Relaxed structures: Pm-3m TbZn(110) on Im-3m Ra(100)

3 cells of TbZn(110) on 2 of Ra(100), with [1-10] along [001]; the film is strained by +3.6% and −2.3% in the plane and +0.0% along its normal. The learned potential PET-MAD placed the film on the substrate, for up to three pairs of terminations. DFT then relaxed up to 6 Å on each side of the interface, with the rest of the substrate held and the rest of the film rigid, and the same atoms of each slab alone.

The interface (10 Ra, 15 Tb and 15 Zn atoms), relaxed in r2SCAN+rVV10:
40
Lattice="5.1969 0 0 0 10.3939 0 0 0 38.4" pbc="T T F"
Ra 0.006 0.021 7.408
Ra 0.006 5.217 7.408
Ra 2.596 2.612 10.347
Ra 2.596 7.809 10.347
Ra 0 0 13.05
Ra 0 5.197 13.05
Ra 2.601 7.827 15.484
Ra 2.602 2.633 15.704
Ra 0.006 5.444 18.114
Ra 0.006 10.284 18.116
Tb 2.607 3 20.86
Zn 0.008 8.126 20.939
Tb 2.607 6.476 21.048
Zn 0.008 1.419 21.09
Tb 2.608 9.931 21.075
Zn 0.007 4.649 21.218
Zn 2.618 1.345 23.429
Zn 2.619 4.681 23.42
Tb 0.017 6.492 23.528
Zn 2.617 8.198 23.482
Tb 0.016 9.935 23.464
Tb 0.018 2.999 23.582
Zn 0.012 1.277 25.974
Tb 2.611 3.009 25.974
Zn 0.012 4.742 25.974
Tb 2.611 6.474 25.974
Zn 0.012 8.207 25.974
Tb 2.611 9.939 25.974
Zn 2.615 1.277 28.503
Tb 0.013 3.011 28.471
Zn 2.615 4.742 28.503
Tb 0.013 6.475 28.471
Zn 2.615 8.207 28.503
Tb 0.013 9.94 28.471
Tb 2.615 3.005 30.946
Tb 2.615 6.469 30.946
Tb 2.615 9.934 30.946
Zn 0.013 1.275 30.96
Zn 0.013 4.739 30.96
Zn 0.013 8.204 30.96

The strained slab of Pm-3m TbZn(110) alone (15 Tb and 15 Zn atoms), relaxed in r2SCAN+rVV10:
30
Lattice="5.1969 0 0 0 10.3939 0 0 0 23.04" pbc="T T F"
Zn 0.016 1.321 6.561
Tb 2.615 3.054 6.631
Zn 0.016 4.786 6.561
Tb 2.615 6.518 6.631
Zn 0.016 8.25 6.561
Tb 2.615 9.983 6.631
Zn 2.616 1.321 9.02
Tb 0.017 3.053 9.03
Zn 2.616 4.785 9.02
Tb 0.017 6.518 9.03
Zn 2.616 8.25 9.02
Tb 0.017 9.982 9.03
Zn 0.014 1.321 11.519
Tb 2.612 3.054 11.519
Zn 0.014 4.786 11.519
Tb 2.612 6.518 11.519
Zn 0.014 8.251 11.519
Tb 2.612 9.983 11.519
Zn 2.616 1.321 14.048
Tb 0.015 3.055 14.016
Zn 2.616 4.786 14.048
Tb 0.015 6.519 14.016
Zn 2.616 8.251 14.048
Tb 0.015 9.984 14.016
Zn 0.014 1.319 16.505
Tb 2.616 3.049 16.491
Zn 0.014 4.783 16.505
Tb 2.616 6.513 16.491
Zn 0.014 8.248 16.505
Tb 2.616 9.978 16.491
